Relaxed structures from a DFT study of interstitial H in amorphous In-Zn oxide (In:Zn = 1:2)

They can include metastable forms and reference structures, such as a clean host or a free molecule. Learned potentials proposed many of the starting structures, and made any amorphous part.

A periodic cell (HIn24O84Zn48, charge +1), relaxed in r2SCAN:
157
Lattice="12.5277 0 0 0 12.5277 0 0 0 12.5277" pbc="T T T"
Zn 10.331 2.345 0.105
In 5.26 1.031 0.208
O 1.961 6.691 0.317
O 10.759 11.716 0.434
O 5.513 3.288 0.505
Zn 4.569 7.793 0.462
O 6.565 8.488 0.512
O 1.29 12.317 0.697
O 7.297 1.205 0.788
O 9.159 6.964 0.872
O 11.549 9.07 0.943
O 9.012 3.874 0.955
O 7.898 10.903 1.077
In 2.839 2.813 1.186
Zn 12.136 0.242 1.443
Zn 5.113 5.149 1.363
H 9.102 7.722 1.48
In 0.995 9.541 1.723
O 11.082 1.815 1.805
In 7.159 3.136 1.844
O 0.005 5.227 1.916
O 3.059 10.37 1.854
O 3.986 1.094 1.978
Zn 10.465 10.487 1.96
Zn 12.315 3.327 2.097
Zn 8.818 5.461 2.233
Zn 7.476 9.311 2.194
Zn 2.485 12.285 2.238
O 3.511 4.512 2.257
O 6.821 5.335 2.343
O 4.222 7.327 2.306
In 7.89 0.085 2.433
O 1.312 2.17 2.418
In 2.16 6.242 2.375
O 12.305 11.022 2.669
O 1.788 8.247 3.15
O 9.31 9.386 3.06
Zn 3.699 9.025 3.214
O 8.386 2.154 3.308
O 6.126 12.169 3.317
Zn 5.78 6.741 3.401
O 9.665 12.212 3.404
O 6.62 8.445 3.638
O 9.842 5.902 3.744
O 5.861 2.962 3.755
In 4.755 1.172 3.921
Zn 10.218 7.927 3.891
In 10.371 1.686 3.961
O 11.871 3.243 4.142
Zn 4.219 4.123 4.056
In 11.995 5.466 4.051
O 1.614 5.418 4.245
O 1.947 12.465 4.157
In 1.159 1.958 4.505
O 11.906 7.521 4.609
Zn 9.221 10.778 4.611
In 12.491 11.321 4.666
Zn 5.868 10.955 4.764
O 3.301 2.564 4.883
O 4.613 5.861 4.937
O 4.318 9.735 4.923
Zn 1.051 8.33 4.984
In 7.581 2.926 5.103
O 11.784 0.653 5.279
Zn 7.485 8.711 5.301
O 7.522 4.952 5.633
O 9.207 7.958 5.635
O 4.702 12.441 5.59
O 1.224 10.112 5.693
O 7.588 10.712 5.733
In 2.935 11.319 5.725
Zn 2.635 5.788 5.8
O 10.728 10.582 5.822
O 9.603 2.618 5.864
In 9.319 5.899 5.975
O 11.277 5.248 6.146
Zn 11.474 3.318 6.404
O 0.859 2.675 6.5
In 5.94 5.983 6.517
O 1.595 7.259 6.591
O 6.969 1.784 6.711
O 6.444 8.006 6.794
Zn 4.748 8.948 6.765
Zn 10.241 9.003 6.878
Zn 10.979 12.211 6.908
In 2.929 2.652 6.969
Zn 12.384 6.558 7.09
Zn 5.469 0.577 7.194
O 2.291 0.431 7.278
O 3.007 4.737 7.399
O 3.406 10.102 7.511
Zn 9.157 2.005 7.714
In 7.91 11.325 7.809
Zn 2.394 8.269 8
O 9.523 0.088 8.136
O 4.583 2.1 8.113
Zn 6.302 3.056 8.096
O 8.844 6.442 8.084
O 11.484 8.14 8.095
O 4.23 7.481 8.227
O 12.483 11.743 8.162
In 0.542 1.366 8.265
O 11.184 2.398 8.28
O 6.079 4.998 8.298
O 8.858 9.548 8.253
Zn 7.655 7.99 8.416
O 5.992 11.682 8.39
In 2.091 11.264 8.628
O 12.241 5.336 8.729
Zn 1.556 4.871 8.896
Zn 4.15 5.541 8.866
Zn 12.101 9.853 8.86
O 8.014 2.923 9.072
Zn 8.043 4.964 9.14
O 1.805 2.872 9.278
O 1.411 9.304 9.335
In 10.755 6.745 9.536
Zn 11.248 3.772 9.623
Zn 4.776 8.172 9.918
O 2.404 6.308 9.968
Zn 5.112 12.061 10.033
Zn 10.894 0.172 10.067
In 3.76 2.2 10.05
O 9.83 4.967 10.111
O 6.677 8.398 10.135
O 3.122 12.335 10.054
Zn 9.34 9.79 10.156
O 4.246 4.194 10.31
O 11.068 10.691 10.299
O 0.233 0.908 10.451
Zn 7.753 1.623 10.516
O 5.849 1.323 10.655
O 8.061 11.157 10.73
O 9.488 7.975 10.88
Zn 0.748 2.72 11.113
O 7.45 5.284 11.109
In 1.601 7.945 11.113
O 9.52 1.204 11.205
O 12.138 6.877 11.275
Zn 5.782 4.417 11.408
O 3.799 8.735 11.45
Zn 1.852 0.218 11.503
O 11.585 3.572 11.644
Zn 3.054 5.36 11.619
In 7.605 7.248 11.685
Zn 9.201 4.568 11.79
In 6.664 10.252 11.935
O 3.275 1.629 11.99
Zn 11.981 10.484 11.996
O 4.977 11.452 11.977
O 1.317 9.799 12.133
O 1.752 3.951 12.242
O 4.874 6.05 12.201
Zn 9.031 12.048 12.203
Zn 10.819 7.709 12.414
Zn 3.297 10.403 12.412
Zn 0.262 5.355 12.473

A periodic cell (HIn24O84Zn48, charge +1), relaxed in HSE06:
157
Lattice="12.5277 0 0 0 12.5277 0 0 0 12.5277" pbc="T T T"
In 5.287 1.048 0.208
Zn 10.335 2.444 0.167
O 1.943 6.667 0.318
O 10.784 11.801 0.312
O 5.603 3.268 0.479
Zn 4.606 7.757 0.464
O 6.598 8.486 0.491
O 1.326 12.325 0.712
O 7.33 1.133 0.814
O 9.165 6.963 0.845
O 9.009 3.889 0.94
O 11.519 9.097 0.942
In 2.826 2.785 1.207
O 7.923 10.904 1.175
Zn 12.161 0.253 1.438
Zn 5.127 5.084 1.367
H 9.135 7.715 1.455
In 0.984 9.557 1.734
O 11.101 1.821 1.83
In 7.191 3.114 1.84
O 0.01 5.221 1.932
O 3.052 10.362 1.87
Zn 10.44 10.544 1.916
O 4.005 1.11 1.98
Zn 12.345 3.323 2.143
Zn 8.811 5.479 2.232
Zn 7.515 9.258 2.217
O 3.514 4.482 2.254
O 4.209 7.308 2.306
Zn 2.514 12.282 2.253
O 6.826 5.303 2.35
In 2.167 6.227 2.361
In 7.85 0.086 2.532
O 1.326 2.155 2.454
O 12.285 11.036 2.646
O 9.35 9.36 3.037
O 1.757 8.229 3.115
Zn 3.67 9 3.21
O 8.389 2.144 3.307
O 6.065 12.172 3.308
Zn 5.76 6.707 3.396
O 9.666 12.206 3.385
O 6.612 8.399 3.624
O 5.863 2.946 3.724
O 9.864 5.9 3.728
In 4.741 1.185 3.942
Zn 10.242 7.912 3.899
In 10.379 1.688 3.969
Zn 4.213 4.102 4.059
In 12.01 5.461 4.059
O 11.886 3.241 4.163
O 1.625 5.443 4.236
O 1.948 12.46 4.165
In 1.152 1.926 4.531
Zn 9.257 10.741 4.582
In 12.481 11.32 4.644
O 11.909 7.492 4.661
Zn 5.812 10.928 4.724
O 3.299 2.555 4.91
O 4.288 9.704 4.922
O 4.62 5.831 4.953
Zn 1.062 8.308 4.971
In 7.576 2.952 5.078
O 11.788 0.642 5.245
Zn 7.472 8.669 5.283
O 7.542 4.972 5.595
O 9.204 7.948 5.627
O 1.225 10.107 5.619
O 7.563 10.669 5.622
O 4.671 12.42 5.576
In 2.913 11.309 5.73
O 9.588 2.649 5.822
Zn 2.634 5.787 5.81
O 10.75 10.552 5.794
In 9.335 5.896 5.958
O 11.274 5.242 6.14
Zn 11.485 3.317 6.401
O 0.855 2.631 6.513
In 5.972 5.973 6.495
O 6.84 1.845 6.621
O 1.597 7.259 6.598
O 6.421 7.99 6.778
Zn 4.707 8.916 6.757
Zn 10.218 9.002 6.881
Zn 10.978 12.167 6.918
In 2.903 2.634 6.99
Zn 12.358 6.591 7.067
Zn 5.417 0.588 7.183
O 2.296 0.434 7.31
O 2.974 4.716 7.405
O 3.374 10.102 7.497
In 7.846 11.305 7.649
Zn 9.186 2.011 7.674
O 9.37 0.094 7.835
Zn 2.37 8.27 8.019
O 4.554 2.102 8.136
Zn 6.28 3.064 8.057
O 8.838 6.438 8.052
O 11.469 8.163 8.106
O 0 11.73 8.126
O 4.207 7.497 8.244
O 8.821 9.587 8.234
In 0.507 1.34 8.297
O 11.19 2.415 8.265
O 6.063 5.001 8.268
Zn 7.66 7.993 8.386
O 5.991 11.696 8.365
In 2.116 11.271 8.643
O 12.228 5.364 8.722
Zn 4.135 5.541 8.844
Zn 1.536 4.873 8.887
Zn 12.12 9.876 8.862
O 8.013 2.93 9.012
Zn 8.046 4.971 9.115
O 1.785 2.857 9.294
O 1.421 9.316 9.367
In 10.77 6.764 9.541
Zn 11.23 3.793 9.61
Zn 4.788 8.195 9.921
O 2.392 6.297 9.98
Zn 5.152 12.073 10.039
In 3.76 2.213 10.057
O 9.826 5.002 10.111
O 6.684 8.383 10.092
Zn 9.307 9.88 10.131
O 3.153 12.311 10.071
O 4.253 4.195 10.297
O 11.085 10.688 10.309
Zn 7.783 1.631 10.444
O 0.298 0.906 10.513
Zn 11.044 0.136 10.656
O 5.88 1.321 10.664
O 8.056 11.191 10.845
O 9.505 8.029 10.851
Zn 0.766 2.748 11.118
O 7.439 5.34 11.083
In 1.615 7.928 11.128
O 9.511 1.276 11.276
O 12.139 6.893 11.28
Zn 5.788 4.44 11.392
Zn 1.924 0.223 11.532
O 3.811 8.716 11.472
O 11.603 3.594 11.631
Zn 3.048 5.343 11.619
In 7.642 7.305 11.623
Zn 9.153 4.618 11.778
O 3.319 1.649 11.994
In 6.68 10.305 12.048
Zn 11.976 10.394 11.997
O 4.99 11.463 12.007
O 4.851 6.007 12.232
O 1.324 9.762 12.166
O 1.769 3.934 12.279
Zn 8.903 12.193 12.336
Zn 10.814 7.723 12.398
Zn 3.315 10.372 12.437
Zn 0.265 5.351 12.486

A periodic cell (HIn24O84Zn48, charge -1), relaxed in r2SCAN:
157
Lattice="12.5277 0 0 0 12.5277 0 0 0 12.5277" pbc="T T T"
Zn 10.688 7.555 0.045
In 5.341 1.049 0.27
O 1.938 6.683 0.383
O 10.7 11.663 0.389
Zn 4.626 7.672 0.547
O 5.865 3.224 0.649
O 9.185 6.398 0.554
O 6.589 8.388 0.583
O 7.454 0.836 0.697
O 1.309 12.448 0.709
O 11.476 8.998 0.968
O 8.016 10.69 1.218
Zn 12.067 0.221 1.33
In 2.82 2.81 1.259
In 7.776 2.877 1.455
O 11.012 1.847 1.618
Zn 5.34 4.937 1.608
In 0.92 9.522 1.719
O 12.519 5.203 1.939
O 2.966 10.414 1.894
Zn 10.359 10.458 1.921
O 3.995 1.128 2.019
Zn 12.247 3.299 2.055
H 8.988 4.099 2.065
O 3.557 4.492 2.315
Zn 7.605 9.054 2.251
Zn 2.454 12.333 2.267
Zn 8.618 5.716 2.37
In 2.179 6.236 2.419
O 4.071 7.453 2.382
O 1.271 2.187 2.453
In 7.852 12.389 2.512
O 6.723 5.823 2.556
O 12.264 11.034 2.61
O 1.629 8.252 3.193
O 9.36 9.335 3.168
O 6 12.101 3.247
O 8.294 1.907 3.286
Zn 3.519 9.103 3.268
O 9.719 12.13 3.392
Zn 5.591 7.021 3.526
O 9.87 6.006 3.781
O 6.464 8.762 3.753
In 10.34 1.625 3.907
O 5.795 3.003 3.932
In 4.782 1.19 3.966
Zn 10.321 7.952 3.997
O 11.811 3.204 4.1
In 11.975 5.434 4.062
Zn 4.2 4.142 4.152
O 1.915 12.461 4.181
O 1.596 5.418 4.281
In 1.139 1.961 4.525
Zn 9.236 10.737 4.65
Zn 5.782 10.777 4.611
In 12.479 11.32 4.602
O 3.249 2.557 4.931
O 11.918 7.454 4.887
In 7.565 2.901 5.044
O 4.542 5.933 5
O 4.153 9.703 4.992
Zn 1.046 8.38 5.067
O 11.792 0.652 5.242
Zn 7.485 8.737 5.368
O 7.56 4.922 5.614
O 4.695 12.394 5.579
O 9.185 7.985 5.675
O 7.546 10.749 5.671
O 9.577 2.558 5.776
Zn 2.63 5.848 5.834
O 1.162 10.168 5.757
O 10.763 10.553 5.824
In 2.893 11.355 5.796
In 9.319 5.917 5.99
O 11.243 5.172 6.152
Zn 11.428 3.258 6.367
O 0.852 2.686 6.506
In 5.993 5.966 6.476
O 1.617 7.301 6.649
O 6.975 1.744 6.681
O 6.383 8.012 6.801
Zn 4.686 8.942 6.819
Zn 10.192 9.032 6.936
Zn 11.002 12.216 6.857
In 2.922 2.714 7.015
Zn 12.335 6.593 7
Zn 5.456 0.562 7.173
O 2.26 0.415 7.341
O 3.011 4.791 7.433
O 3.377 10.136 7.574
Zn 9.13 1.972 7.662
In 7.862 11.356 7.711
O 9.473 0.071 7.933
Zn 6.338 3.049 8.045
O 8.749 6.465 8.025
O 4.599 2.103 8.095
O 11.479 8.152 8.084
Zn 2.39 8.297 8.072
O 11.189 2.429 8.24
O 6.03 4.972 8.236
In 0.552 1.425 8.287
O 4.21 7.527 8.328
O 8.782 9.578 8.252
O 12.384 11.824 8.283
Zn 7.601 7.994 8.449
O 5.978 11.687 8.4
O 12.297 5.428 8.701
In 2.137 11.318 8.75
Zn 12.142 9.83 8.826
Zn 1.59 4.946 8.913
Zn 4.205 5.553 8.906
O 8.064 2.985 8.97
Zn 8.082 4.986 9.127
O 1.901 2.914 9.25
O 1.431 9.35 9.402
Zn 11.255 3.855 9.536
In 10.842 6.823 9.611
Zn 4.78 8.215 10.003
Zn 11.108 12.514 9.953
In 3.889 2.207 10.071
O 9.882 5.067 10.072
O 2.439 6.307 10.073
Zn 5.316 12.105 10.128
O 3.262 12.373 10.114
O 6.673 8.389 10.17
Zn 9.255 9.823 10.166
O 11.073 10.542 10.273
O 4.319 4.21 10.368
O 0.403 0.921 10.45
Zn 7.957 1.968 10.642
O 5.96 1.397 10.715
O 7.978 11.118 10.828
O 9.755 0.993 10.886
O 9.512 8.032 10.896
O 7.383 5.353 10.968
Zn 0.888 2.76 11.064
In 1.606 7.938 11.194
O 12.149 6.925 11.356
Zn 1.982 0.266 11.548
O 11.737 3.635 11.509
Zn 5.848 4.399 11.515
O 3.813 8.696 11.573
Zn 3.11 5.337 11.708
In 7.666 7.245 11.691
Zn 9.234 4.855 11.851
O 3.396 1.707 12.038
Zn 11.862 10.331 11.997
O 8.733 3.062 12.144
In 6.695 10.236 12.142
O 5.016 11.455 12.07
Zn 8.986 12.189 12.14
Zn 10.545 2.233 12.216
O 1.283 9.812 12.17
O 1.8 3.952 12.305
Zn 0.283 5.35 12.487
O 4.861 5.875 12.459
Zn 3.323 10.385 12.485

A periodic cell (HIn24O84Zn48, charge -1), relaxed in HSE06:
157
Lattice="12.5277 0 0 0 12.5277 0 0 0 12.5277" pbc="T T T"
Zn 0.332 5.376 0.027
Zn 10.68 7.562 0.107
In 5.344 1.078 0.269
O 1.972 6.67 0.428
O 10.704 11.654 0.401
O 9.198 6.362 0.499
O 5.898 3.23 0.637
Zn 4.691 7.654 0.585
O 6.641 8.395 0.559
O 7.456 0.846 0.694
O 1.308 12.45 0.715
O 11.481 9.002 1.01
Zn 12.064 0.221 1.326
In 2.825 2.82 1.279
O 8.007 10.708 1.276
In 7.81 2.883 1.407
O 11.03 1.863 1.586
Zn 5.358 4.92 1.618
In 0.922 9.546 1.747
O 2.961 10.429 1.907
Zn 10.362 10.475 1.947
O 3.999 1.134 2.014
H 9.02 4.079 2.029
O 0.006 5.192 1.977
Zn 12.261 3.288 2.082
O 3.579 4.481 2.343
Zn 8.629 5.702 2.334
Zn 7.614 9.05 2.276
Zn 2.446 12.351 2.275
O 4.098 7.449 2.417
O 1.296 2.194 2.478
O 6.739 5.863 2.512
In 2.233 6.246 2.451
In 7.846 12.424 2.519
O 12.268 11.043 2.632
O 8.322 1.926 3.248
O 1.631 8.258 3.187
O 9.376 9.335 3.187
Zn 3.521 9.108 3.26
O 6.017 12.124 3.274
O 9.706 12.15 3.397
Zn 5.609 6.99 3.582
O 9.925 6.014 3.718
O 6.466 8.758 3.761
In 10.342 1.627 3.913
O 5.792 2.957 3.903
In 4.762 1.18 3.967
Zn 10.346 7.95 4.006
O 11.824 3.195 4.12
In 12.019 5.439 4.073
Zn 4.259 4.148 4.191
O 1.906 12.473 4.195
O 1.632 5.47 4.304
In 1.162 1.956 4.538
Zn 5.776 10.769 4.601
In 12.472 11.338 4.614
Zn 9.246 10.749 4.65
O 11.933 7.44 4.921
O 3.259 2.567 4.958
In 7.549 2.852 5.01
O 4.13 9.722 4.98
O 4.642 5.907 5.088
Zn 1.068 8.372 5.072
O 11.774 0.649 5.245
O 7.578 4.885 5.399
Zn 7.496 8.738 5.375
O 4.655 12.389 5.568
O 9.192 7.946 5.67
O 1.149 10.174 5.731
O 7.55 10.745 5.662
O 9.56 2.539 5.756
O 10.762 10.545 5.833
In 2.871 11.349 5.803
Zn 2.71 5.889 5.855
In 9.313 5.861 5.865
O 11.224 5.161 6.148
Zn 11.432 3.235 6.338
O 0.865 2.649 6.512
In 6.221 5.97 6.524
O 6.934 1.712 6.637
O 1.633 7.31 6.666
O 6.317 8.067 6.759
Zn 4.625 8.922 6.795
Zn 10.176 9.016 6.929
Zn 10.987 12.208 6.87
In 2.917 2.729 7.027
Zn 12.323 6.614 6.978
Zn 5.418 0.527 7.167
O 2.233 0.376 7.373
O 2.95 4.783 7.45
Zn 9.127 1.958 7.638
O 3.348 10.127 7.569
O 8.241 6.325 7.713
In 7.842 11.335 7.687
O 9.425 0.057 7.895
Zn 6.313 2.965 8.023
O 4.547 2.049 8.117
O 11.451 8.156 8.115
Zn 2.384 8.27 8.13
O 11.195 2.432 8.215
O 5.916 4.842 8.164
O 8.758 9.558 8.243
In 0.554 1.421 8.301
O 12.35 11.846 8.31
O 4.203 7.523 8.386
Zn 7.529 8.019 8.405
O 5.99 11.692 8.416
O 12.313 5.472 8.7
Zn 12.149 9.846 8.84
In 2.159 11.304 8.77
O 8.053 2.96 8.944
Zn 1.593 4.958 8.93
Zn 4.201 5.538 8.861
Zn 7.995 4.966 9.078
O 1.888 2.913 9.268
O 1.427 9.363 9.433
Zn 11.206 3.909 9.451
In 11.018 6.868 9.724
O 9.839 5.198 9.897
Zn 4.8 8.211 10.046
Zn 11.133 12.505 9.986
In 3.877 2.235 10.087
O 2.399 6.328 10.113
Zn 5.304 12.122 10.139
O 6.692 8.361 10.159
Zn 9.252 9.81 10.153
O 3.249 12.335 10.156
O 11.073 10.531 10.294
O 4.296 4.229 10.377
O 0.389 0.953 10.468
Zn 7.962 1.955 10.62
O 5.945 1.41 10.719
O 9.757 0.982 10.886
O 7.373 5.376 10.929
O 9.562 8.032 10.897
O 7.989 11.081 10.875
Zn 0.837 2.813 11.051
In 1.665 7.951 11.262
O 11.673 3.698 11.427
Zn 5.844 4.426 11.51
O 12.197 6.951 11.454
Zn 1.966 0.313 11.556
O 3.838 8.698 11.623
Zn 9.258 4.863 11.715
Zn 3.107 5.332 11.714
In 7.708 7.257 11.659
O 3.402 1.733 12.046
Zn 11.856 10.305 12.019
O 8.739 3.088 12.091
O 5.036 11.472 12.097
Zn 9.004 12.186 12.141
Zn 10.549 2.259 12.187
O 1.285 9.798 12.207
In 6.706 10.275 12.214
O 1.774 3.94 12.331
O 4.856 5.865 12.476
Zn 3.342 10.395 12.513

A periodic cell (HIn24O84Zn48, charge -1), relaxed in r2SCAN:
157
Lattice="12.5277 0 0 0 12.5277 0 0 0 12.5277" pbc="T T T"
Zn 10.281 2.519 0.128
In 5.298 1.011 0.218
O 10.775 11.894 0.18
O 1.979 6.642 0.35
O 5.57 3.248 0.503
O 9.206 6.601 0.472
Zn 4.674 7.755 0.521
O 6.644 8.443 0.521
Zn 10.975 7.442 0.654
O 1.302 12.334 0.727
O 7.353 1.093 0.778
O 11.51 9.274 0.799
O 8.985 3.835 0.891
O 8.037 10.851 1.103
In 2.871 2.804 1.222
Zn 12.112 0.259 1.385
Zn 5.142 5.095 1.412
In 0.943 9.656 1.694
O 11.089 1.843 1.79
In 7.222 3.122 1.826
Zn 10.364 10.581 1.808
O 3.039 10.393 1.872
O 4.003 1.095 1.987
O 0.107 5.146 1.973
Zn 12.364 3.275 2.133
Zn 8.814 5.602 2.13
Zn 7.668 9.098 2.149
O 3.538 4.488 2.323
H 11.249 7.299 2.295
Zn 2.486 12.321 2.26
O 6.833 5.332 2.362
In 2.172 6.23 2.398
O 4.2 7.315 2.36
In 7.844 0.008 2.504
O 1.361 2.127 2.462
O 12.223 11.1 2.622
O 9.402 9.377 3.048
O 1.671 8.264 3.094
Zn 3.606 9.005 3.197
O 6.023 12.117 3.235
O 8.367 2.07 3.292
O 9.69 12.186 3.344
Zn 5.763 6.716 3.481
O 6.624 8.426 3.605
O 5.854 2.926 3.702
O 9.852 5.736 3.72
Zn 10.358 7.814 3.726
In 4.746 1.16 3.949
In 10.371 1.664 3.939
Zn 4.283 4.132 4.135
In 12.012 5.427 4.092
O 11.902 3.211 4.17
O 1.931 12.442 4.17
O 1.636 5.497 4.301
In 1.161 1.908 4.545
Zn 9.272 10.694 4.535
Zn 5.785 10.83 4.625
In 12.448 11.298 4.629
O 3.314 2.56 4.932
O 11.87 7.423 4.932
O 4.232 9.672 4.904
Zn 1.054 8.264 4.983
In 7.559 2.881 5.071
O 4.689 5.849 5.063
O 11.776 0.635 5.255
Zn 7.495 8.681 5.273
O 7.488 4.908 5.451
O 9.221 7.91 5.498
O 7.55 10.71 5.53
O 4.669 12.349 5.545
O 1.191 10.074 5.615
In 2.884 11.277 5.731
O 9.579 2.595 5.82
Zn 2.723 5.842 5.842
In 9.292 5.838 5.847
O 10.736 10.538 5.792
O 11.221 5.171 6.202
Zn 11.465 3.27 6.392
O 0.835 2.611 6.53
O 6.785 1.728 6.582
In 6.193 6.048 6.614
O 1.613 7.253 6.64
O 6.398 8.14 6.787
Zn 4.678 8.925 6.772
Zn 10.195 8.934 6.807
Zn 10.956 12.158 6.9
In 2.891 2.654 7.016
Zn 12.29 6.629 7.019
Zn 5.306 0.528 7.185
O 2.324 0.418 7.316
O 2.917 4.725 7.439
O 3.345 10.069 7.506
In 7.801 11.361 7.547
Zn 9.232 2.018 7.704
O 9.371 0.102 7.827
O 8.274 6.345 7.761
Zn 6.281 2.999 7.987
O 4.54 2.066 8.147
Zn 2.366 8.208 8.096
O 11.42 8.157 8.11
O 8.796 9.637 8.113
O 0.016 11.724 8.054
In 0.493 1.326 8.307
O 11.186 2.451 8.295
O 5.929 4.868 8.25
O 4.223 7.466 8.3
O 5.943 11.656 8.351
Zn 7.67 8.079 8.48
In 2.113 11.253 8.667
Zn 4.136 5.506 8.845
O 12.244 5.465 8.79
Zn 12.091 9.886 8.753
Zn 1.523 4.904 8.895
O 8.012 2.927 8.954
Zn 8.01 4.961 9.115
O 1.78 2.861 9.293
O 1.373 9.302 9.373
Zn 11.195 3.887 9.584
In 10.944 6.894 9.799
O 9.807 5.136 10.038
O 2.356 6.331 10.014
Zn 4.762 8.175 9.969
Zn 9.296 9.978 10.023
In 3.764 2.202 10.079
Zn 5.191 12.046 10.053
O 3.171 12.287 10.097
O 6.632 8.523 10.186
O 11.077 10.757 10.188
Zn 7.765 1.68 10.429
O 4.203 4.2 10.352
O 0.309 0.899 10.515
O 9.353 8.094 10.501
Zn 11.03 0.179 10.716
O 5.873 1.328 10.654
O 8.041 11.281 10.766
O 7.391 5.317 10.998
Zn 0.748 2.751 11.104
O 9.497 1.355 11.224
In 1.622 7.95 11.205
Zn 5.781 4.435 11.412
O 3.82 8.698 11.538
Zn 1.929 0.186 11.551
O 11.604 3.662 11.603
Zn 3.048 5.353 11.64
O 12.121 6.965 11.558
In 7.733 7.291 11.602
Zn 9.228 4.888 11.843
Zn 11.943 10.366 11.833
In 6.743 10.216 11.948
O 3.319 1.615 12.015
O 5.045 11.428 12.005
O 1.359 9.841 12.124
O 1.77 3.909 12.283
O 4.844 6 12.273
Zn 8.844 12.277 12.294
Zn 3.358 10.391 12.444
Zn 0.284 5.308 12.519

A periodic cell (HIn24O84Zn48, charge -1), relaxed in HSE06:
157
Lattice="12.5277 0 0 0 12.5277 0 0 0 12.5277" pbc="T T T"
Zn 0.292 5.31 0.006
Zn 10.284 2.526 0.131
In 5.298 1.027 0.212
O 10.777 11.892 0.191
O 1.972 6.638 0.36
O 5.596 3.25 0.491
O 9.184 6.609 0.475
Zn 4.69 7.744 0.524
O 6.655 8.456 0.499
Zn 10.957 7.454 0.643
O 1.313 12.359 0.715
O 7.337 1.09 0.794
O 11.511 9.278 0.821
O 8.973 3.832 0.874
O 8.019 10.866 1.13
In 2.858 2.792 1.225
Zn 12.119 0.256 1.384
Zn 5.137 5.063 1.415
In 0.939 9.642 1.701
O 11.095 1.843 1.795
In 7.227 3.116 1.82
Zn 10.379 10.587 1.83
O 3.022 10.394 1.873
O 4.008 1.102 1.981
O 0.118 5.133 1.983
Zn 8.81 5.592 2.128
Zn 12.375 3.264 2.156
Zn 7.676 9.098 2.153
O 3.527 4.471 2.319
H 11.271 7.264 2.287
Zn 2.481 12.322 2.26
O 6.828 5.31 2.365
In 2.174 6.226 2.398
O 4.194 7.312 2.362
In 7.839 0.022 2.511
O 1.373 2.123 2.481
O 12.244 11.1 2.629
O 1.668 8.258 3.086
O 9.408 9.382 3.056
Zn 3.597 9.007 3.193
O 8.376 2.083 3.284
O 6.036 12.143 3.262
O 9.674 12.197 3.352
Zn 5.757 6.71 3.471
O 6.638 8.405 3.594
O 5.859 2.912 3.696
O 9.861 5.736 3.714
Zn 10.363 7.812 3.722
In 4.743 1.166 3.944
In 10.374 1.663 3.935
Zn 4.287 4.118 4.127
In 12.014 5.43 4.086
O 11.908 3.205 4.181
O 1.934 12.447 4.179
O 1.632 5.518 4.295
Zn 9.277 10.699 4.542
In 1.165 1.898 4.552
Zn 5.782 10.857 4.644
In 12.452 11.304 4.629
O 3.315 2.557 4.943
O 11.868 7.413 4.935
O 4.236 9.682 4.898
Zn 1.05 8.257 4.982
In 7.567 2.876 5.056
O 4.697 5.83 5.062
O 11.777 0.629 5.238
Zn 7.491 8.673 5.266
O 7.518 4.894 5.438
O 9.217 7.904 5.505
O 7.549 10.697 5.54
O 4.649 12.365 5.541
O 1.2 10.08 5.58
In 2.885 11.276 5.727
O 9.578 2.573 5.804
Zn 2.716 5.839 5.844
In 9.304 5.842 5.829
O 10.746 10.537 5.792
O 11.216 5.165 6.192
Zn 11.469 3.262 6.378
O 0.846 2.589 6.53
O 6.761 1.758 6.558
In 6.217 6.019 6.582
O 1.612 7.254 6.644
O 6.372 8.103 6.758
Zn 4.649 8.898 6.755
Zn 10.191 8.932 6.81
Zn 10.962 12.152 6.902
In 2.891 2.648 7.016
Zn 12.28 6.632 7.016
Zn 5.31 0.539 7.177
O 2.322 0.416 7.333
O 2.904 4.714 7.437
O 3.337 10.078 7.492
In 7.802 11.345 7.547
Zn 9.237 2.01 7.691
O 8.268 6.334 7.738
O 9.355 0.093 7.8
Zn 6.275 3.001 7.983
Zn 2.352 8.2 8.115
O 11.414 8.16 8.123
O 8.78 9.626 8.116
O 0.019 11.734 8.066
O 4.526 2.068 8.158
O 5.922 4.872 8.217
In 0.504 1.328 8.314
O 11.196 2.445 8.287
O 4.207 7.485 8.319
Zn 7.635 8.069 8.438
O 5.968 11.688 8.354
In 2.116 11.25 8.659
Zn 4.139 5.514 8.818
O 12.24 5.47 8.787
Zn 12.099 9.888 8.778
O 8.012 2.925 8.943
Zn 1.522 4.911 8.898
Zn 8.016 4.965 9.107
O 1.785 2.86 9.302
O 1.379 9.312 9.385
Zn 11.187 3.893 9.575
In 10.954 6.891 9.806
O 9.808 5.148 10.037
O 2.339 6.341 10.026
Zn 4.772 8.192 9.982
Zn 9.291 9.963 10.024
In 3.771 2.24 10.082
Zn 5.177 12.069 10.052
O 3.162 12.241 10.108
O 6.645 8.503 10.163
O 11.074 10.755 10.201
O 4.213 4.224 10.339
Zn 7.769 1.686 10.421
O 0.304 0.91 10.509
O 9.395 8.098 10.54
Zn 11.032 0.176 10.72
O 5.873 1.34 10.658
O 8.042 11.254 10.796
O 7.386 5.354 10.981
Zn 0.745 2.763 11.102
O 9.491 1.344 11.234
In 1.622 7.946 11.224
Zn 5.784 4.462 11.413
Zn 1.924 0.212 11.534
O 11.603 3.661 11.595
Zn 3.044 5.357 11.638
O 12.126 6.966 11.558
In 7.75 7.318 11.583
O 3.82 8.696 11.553
Zn 9.206 4.913 11.841
Zn 11.937 10.362 11.85
O 3.332 1.631 12.001
In 6.738 10.246 11.991
O 5.049 11.44 12.014
O 1.35 9.822 12.141
O 1.779 3.902 12.292
O 4.831 5.988 12.292
Zn 8.852 12.267 12.303
Zn 3.351 10.389 12.449
